Relaxed point defects in Mg4ZnSe5 (R3m)

Each is one defect in a periodic cell, named by the atoms that it adds and removes. Nearby atoms may have rearranged, and its site needn't be the most stable one. Unless it was free, the lattice is the bulk crystal's, which may come from another functional.

Au in place of one Zn atom (AuMg28Se35Zn6, charge +3), relaxed in r2SCAN+rVV10:
70
Lattice="-8.2926 -7.1816 0 2.0732 -10.7724 0 0 -2.3939 16.9885" pbc="T T T"
Mg -2.083 -3.639 0.002
Se -0.008 -12.001 0.821
Se -2.092 -8.411 0.85
Se -4.171 -4.826 0.828
Se -6.226 -15.571 0.872
Se -4.176 -12.018 0.948
Se -6.216 -8.418 0.871
Se 0.01 -4.824 0.928
Mg -0.011 -12.013 3.322
Mg -4.174 -4.826 3.336
Mg -6.216 -15.711 3.377
Mg -2.161 -8.456 3.356
Mg -6.246 -8.437 3.391
Mg -4.154 -12.06 3.48
Mg -0.095 -4.794 3.454
Se -6.302 -13.311 4.317
Se -2.062 -13.213 4.284
Se -0.043 -9.618 4.279
Se -6.197 -6.06 4.271
Se -2.133 -6.051 4.276
Se -0.037 -2.408 4.321
Se -4.2 -9.663 4.354
Zn 0.201 -10.191 6.536
Zn -3.478 -9.258 6.543
Zn -6.052 -6.189 6.647
Zn -2.315 -5.58 6.59
Au -5.889 -13.901 6.717
Zn -2.003 -13.016 6.662
Zn -0.151 -2.334 6.718
Se -3.75 -14.608 7.483
Se 0.262 -5.873 7.523
Se -6.051 -17.991 7.575
Se -1.911 -10.734 7.589
Se -3.955 -7.161 7.567
Se -2.176 -3.405 7.608
Se -6.787 -11.041 7.744
Mg -4.158 -14.311 10.147
Mg -6.242 -17.939 10.184
Mg -2.058 -10.724 10.209
Mg -4.129 -7.164 10.176
Mg 0.03 -7.025 10.239
Mg -2.141 -3.519 10.217
Mg -6.341 -10.773 10.357
Se -6.235 -15.51 10.906
Se -4.168 -11.923 10.929
Se -2.019 -8.312 10.931
Se -2.118 -15.543 10.973
Se -0.011 -11.919 11.042
Se -6.215 -8.341 10.964
Se -0.128 -4.719 11.169
Mg -6.245 -15.547 13.529
Mg -4.159 -11.981 13.542
Mg -2.067 -8.377 13.541
Mg -2.099 -15.553 13.578
Mg -0.012 -11.965 13.625
Mg -6.221 -8.365 13.564
Mg -0.04 -4.791 13.73
Se -4.18 -16.744 14.395
Se -6.217 -13.178 14.433
Se -2.098 -13.17 14.426
Se -4.144 -9.584 14.363
Se -0.003 -9.558 14.424
Se -2.121 -6.014 14.448
Se 0.007 -2.369 14.447
Mg -4.161 -16.77 16.946
Mg -4.161 -9.609 16.921
Mg -6.22 -13.205 16.985
Mg -2.112 -13.208 16.979
Mg -8.282 -9.591 16.986
Mg -0.017 -9.595 16.976

Au in place of one Zn atom (AuMg28Se35Zn6, charge -1), relaxed in r2SCAN+rVV10:
70
Lattice="-8.2926 -7.1816 0 2.0732 -10.7724 0 0 -2.3939 16.9885" pbc="T T T"
Mg -6.219 -17.953 0.008
Mg -4.154 -14.354 0.027
Mg -6.219 -10.779 0.011
Mg -2.073 -10.763 0.009
Mg -4.148 -7.18 0.02
Mg 0.009 -7.177 0.015
Mg -2.076 -3.592 0.016
Se -6.219 -15.568 0.894
Se -4.137 -11.959 0.892
Se -0.001 -11.968 0.883
Se -6.22 -8.384 0.889
Se -2.068 -8.371 0.893
Se -4.15 -4.787 0.897
Se -0.003 -4.784 0.889
Mg -6.22 -15.505 3.488
Mg -4.194 -11.994 3.486
Mg -0.003 -11.97 3.46
Mg -6.219 -8.386 3.469
Mg -2.066 -8.37 3.473
Mg -4.152 -4.787 3.477
Mg 0.052 -4.814 3.481
Se -4.152 -16.769 4.313
Se -6.217 -13.166 4.339
Se -2.073 -13.164 4.312
Se -4.135 -9.574 4.311
Se 0.004 -9.582 4.312
Se -2.069 -5.973 4.314
Se -0.005 -2.395 4.307
Zn -4.139 -16.784 6.776
Zn -2.06 -13.212 6.774
Zn -4.142 -9.552 6.774
Zn -0.058 -9.581 6.774
Zn -2.072 -5.979 6.778
Zn 0.017 -2.339 6.768
Au -6.205 -13.122 7.203
Se -6.243 -17.916 7.517
Se -2.102 -10.819 7.517
Se -4.13 -7.179 7.527
Se -2.024 -3.58 7.516
Se -4.009 -14.474 7.565
Se -6.215 -10.585 7.573
Se -0.135 -7.269 7.566
Mg -6.208 -17.956 10.076
Mg -4.146 -14.368 10.08
Mg -6.22 -10.775 10.084
Mg -2.079 -10.768 10.075
Mg -4.145 -7.181 10.09
Mg -0.003 -7.188 10.082
Mg -2.075 -3.597 10.077
Se -6.218 -15.567 10.988
Se -2.063 -15.564 11.005
Se -4.142 -11.973 10.986
Se 0.002 -11.969 10.968
Se -6.216 -8.372 11.005
Se -2.081 -8.388 11.006
Se -0.002 -4.792 10.985
Mg -6.218 -15.563 13.538
Mg -4.146 -11.97 13.537
Mg 0.003 -11.968 13.526
Mg -0.001 -4.79 13.537
Mg -2.07 -15.561 13.552
Mg -6.218 -8.371 13.551
Mg -2.077 -8.385 13.552
Se -4.145 -16.753 14.448
Se -6.218 -13.169 14.431
Se -2.067 -13.162 14.431
Se -4.149 -9.582 14.444
Se 0.004 -9.58 14.435
Se -2.07 -5.989 14.441
Se 0 -2.396 14.429

Au in place of one Zn atom (AuMg28Se35Zn6, charge +2, atomic moments summing to 0.7 μB), relaxed in r2SCAN+rVV10:
70
Lattice="-8.2926 -7.1816 0 2.0732 -10.7724 0 0 -2.3939 16.9885" pbc="T T T"
Mg -8.279 -7.195 0.002
Mg -2.089 -3.641 0.014
Se -0.007 -11.994 0.819
Se -4.176 -4.827 0.847
Se -6.229 -15.576 0.867
Se -4.161 -12.003 0.913
Se -6.215 -8.418 0.88
Se -2.085 -8.399 0.855
Se 0.003 -4.811 0.919
Mg 0.002 -12.006 3.331
Mg -6.199 -15.642 3.384
Mg -4.155 -12.052 3.449
Mg -6.254 -8.43 3.413
Mg -2.134 -8.42 3.373
Mg -4.159 -4.821 3.369
Mg -0.045 -4.802 3.458
Se -6.259 -13.268 4.289
Se -2.057 -13.195 4.258
Se -4.178 -9.644 4.328
Se -0.017 -9.603 4.27
Se -6.199 -6.048 4.268
Se -2.106 -6.026 4.301
Se -0.037 -2.411 4.341
Zn 0.205 -10.192 6.535
Zn -3.481 -9.255 6.536
Zn -2.084 -13.072 6.643
Zn -3.986 -16.905 6.651
Au -5.979 -14.006 6.733
Zn -2.243 -5.615 6.652
Zn -0.163 -2.393 6.766
Se -3.793 -14.606 7.541
Se -6.044 -18.02 7.565
Se -1.924 -10.755 7.563
Se -3.971 -7.162 7.562
Se 0.164 -6.011 7.631
Se -2.224 -3.402 7.608
Se -6.814 -11.154 7.701
Mg -4.14 -14.328 10.131
Mg -6.236 -17.925 10.166
Mg -2.062 -10.72 10.182
Mg -4.12 -7.149 10.168
Mg 0.04 -6.99 10.225
Mg -2.138 -3.528 10.208
Mg -6.356 -10.77 10.272
Se -6.234 -15.503 10.923
Se -4.179 -11.918 10.909
Se -6.21 -8.343 10.948
Se -2.008 -8.308 10.925
Se -2.106 -15.544 11.016
Se -0.009 -11.913 11.026
Se -0.114 -4.694 11.194
Mg -6.238 -15.546 13.529
Mg -4.164 -11.969 13.514
Mg -6.22 -8.367 13.541
Mg -2.063 -8.368 13.528
Mg -2.091 -15.554 13.592
Mg -0.007 -11.958 13.605
Mg -0.036 -4.777 13.734
Se -4.176 -16.751 14.402
Se -6.212 -13.171 14.431
Se -2.098 -13.155 14.415
Se -4.142 -9.577 14.365
Se -0.004 -9.555 14.422
Se -2.115 -6.011 14.461
Se 0.009 -2.356 14.452
Mg -4.162 -9.607 16.928
Mg -4.166 -16.772 16.956
Mg -6.221 -13.203 16.986
Mg -2.103 -13.192 16.97
Mg -0.008 -9.583 16.978

Au in place of one Zn atom (AuMg64Se80Zn15, atomic moments summing to 0.7 μB), relaxed in r2SCAN+rVV10:
160
Lattice="-16.5852 0 0 -8.2926 -14.3632 0 -8.2926 4.7877 16.9885" pbc="T T T"
Mg -18.66 -10.775 0.005
Mg -14.511 -10.775 0.007
Mg -10.365 -10.773 0.001
Mg -6.222 -10.772 0
Mg -20.714 -7.189 0.01
Mg -16.584 -7.189 0.02
Mg -12.46 -7.193 0.016
Mg -8.295 -7.17 0
Mg -10.374 -3.605 0.002
Se -20.735 -11.971 0.888
Se -16.586 -11.98 0.89
Se -12.437 -11.972 0.89
Se -8.293 -11.969 0.893
Se -18.647 -8.392 0.933
Se -14.527 -8.396 0.945
Se -10.369 -8.374 0.882
Se -6.22 -8.372 0.877
Se -16.584 -4.793 0.899
Se -12.45 -4.797 0.893
Se -8.291 -4.781 0.895
Se -4.134 -4.793 0.889
Se -14.513 -1.199 0.89
Se -10.369 -1.207 0.876
Se -6.216 -1.205 0.876
Se -2.069 -1.199 0.891
Mg -20.748 -11.975 3.448
Mg -22.823 -8.363 3.434
Mg -10.359 -8.368 3.44
Mg -10.38 -1.232 3.435
Mg -6.209 -1.226 3.435
Mg -16.59 -12.055 3.45
Mg -24.88 -11.965 3.455
Mg -12.426 -11.978 3.451
Mg -18.683 -8.387 3.508
Mg -14.506 -8.395 3.523
Mg -20.721 -4.801 3.453
Mg -16.582 -4.806 3.464
Mg -12.453 -4.811 3.457
Mg -8.293 -4.781 3.456
Mg -18.651 -1.207 3.454
Mg -14.517 -1.207 3.453
Se -16.603 -9.656 4.34
Se -24.881 -9.568 4.314
Se -20.77 -9.579 4.311
Se -12.414 -9.583 4.316
Se -22.806 -5.975 4.319
Se -18.657 -5.993 4.339
Se -14.516 -6 4.35
Se -10.364 -5.979 4.319
Se -20.724 -2.406 4.315
Se -16.583 -2.409 4.321
Se -12.449 -2.414 4.314
Se -8.293 -2.388 4.319
Se -18.651 1.188 4.322
Se -14.522 1.189 4.318
Se -10.392 1.161 4.296
Se -6.199 1.166 4.303
Zn -10.395 1.155 6.739
Zn -6.174 1.161 6.747
Zn -12.333 -9.551 6.764
Zn -24.873 -9.544 6.767
Zn -20.826 -9.547 6.759
Zn -22.804 -5.955 6.772
Zn -18.638 -5.955 6.798
Zn -14.521 -5.967 6.812
Zn -10.359 -5.959 6.772
Zn -20.723 -2.38 6.766
Zn -16.573 -2.412 6.772
Zn -12.447 -2.393 6.764
Zn -8.294 -2.366 6.771
Zn -18.63 1.187 6.771
Zn -14.531 1.194 6.766
Au -16.57 -9.742 6.92
Se -26.9 -10.777 7.531
Se -22.846 -10.775 7.529
Se -18.822 -10.826 7.471
Se -14.332 -10.831 7.494
Se -24.877 -7.156 7.524
Se -20.738 -7.161 7.516
Se -12.427 -7.167 7.523
Se -16.585 -7.098 7.545
Se -22.806 -3.565 7.52
Se -18.666 -3.564 7.532
Se -14.498 -3.57 7.539
Se -10.365 -3.569 7.521
Se -20.701 -0.009 7.527
Se -16.579 -0.015 7.533
Se -12.46 -0.01 7.522
Se -8.288 0.028 7.508
Mg -26.941 -10.766 10.101
Mg -22.805 -10.764 10.1
Mg -18.656 -10.738 10.058
Mg -14.498 -10.742 10.07
Mg -24.875 -7.17 10.093
Mg -20.733 -7.169 10.086
Mg -12.431 -7.17 10.09
Mg -16.581 -7.134 10.087
Mg -22.804 -3.574 10.091
Mg -18.658 -3.574 10.097
Mg -14.508 -3.573 10.104
Mg -10.363 -3.575 10.092
Mg -20.732 0.012 10.097
Mg -16.583 0.002 10.104
Mg -12.434 0.012 10.091
Mg -8.291 0.025 10.079
Se -8.289 2.428 10.936
Se -26.946 -8.37 10.973
Se -22.803 -8.369 10.974
Se -18.653 -8.356 10.958
Se -14.512 -8.356 10.961
Se -24.876 -4.774 10.971
Se -20.734 -4.774 10.97
Se -12.432 -4.775 10.971
Se -16.584 -4.75 10.999
Se -22.811 -1.179 10.971
Se -18.662 -1.182 10.984
Se -14.502 -1.18 10.984
Se -10.356 -1.179 10.97
Se -20.73 2.408 10.972
Se -16.58 2.396 10.98
Se -12.425 2.411 10.96
Mg -26.95 -8.373 13.538
Mg -22.802 -8.373 13.539
Mg -18.655 -8.369 13.529
Mg -14.511 -8.369 13.53
Mg -24.876 -4.781 13.539
Mg -20.732 -4.781 13.537
Mg -12.436 -4.781 13.537
Mg -22.81 -1.19 13.539
Mg -18.668 -1.193 13.547
Mg -14.502 -1.192 13.546
Mg -10.358 -1.19 13.538
Mg -20.732 2.4 13.539
Mg -16.583 2.391 13.544
Mg -12.431 2.401 13.53
Mg -8.29 2.41 13.511
Mg -16.585 -4.771 13.557
Se -29.025 -9.567 14.423
Se -24.876 -9.573 14.421
Se -20.726 -9.569 14.421
Se -16.583 -9.567 14.419
Se -26.948 -5.979 14.43
Se -22.804 -5.978 14.431
Se -18.66 -5.977 14.428
Se -14.509 -5.977 14.427
Se -24.877 -2.392 14.441
Se -20.743 -2.391 14.438
Se -16.585 -2.374 14.431
Se -12.427 -2.39 14.433
Se -22.811 1.207 14.418
Se -18.662 1.201 14.429
Se -14.501 1.204 14.425
Se -10.355 1.207 14.417
Mg -26.941 1.197 16.984
Mg -22.81 1.196 16.985
Mg -14.503 1.186 16.986
Mg -20.735 4.785 16.986
Mg -16.586 4.774 16.98
Mg -12.434 4.785 16.985
Mg -8.291 4.788 16.985
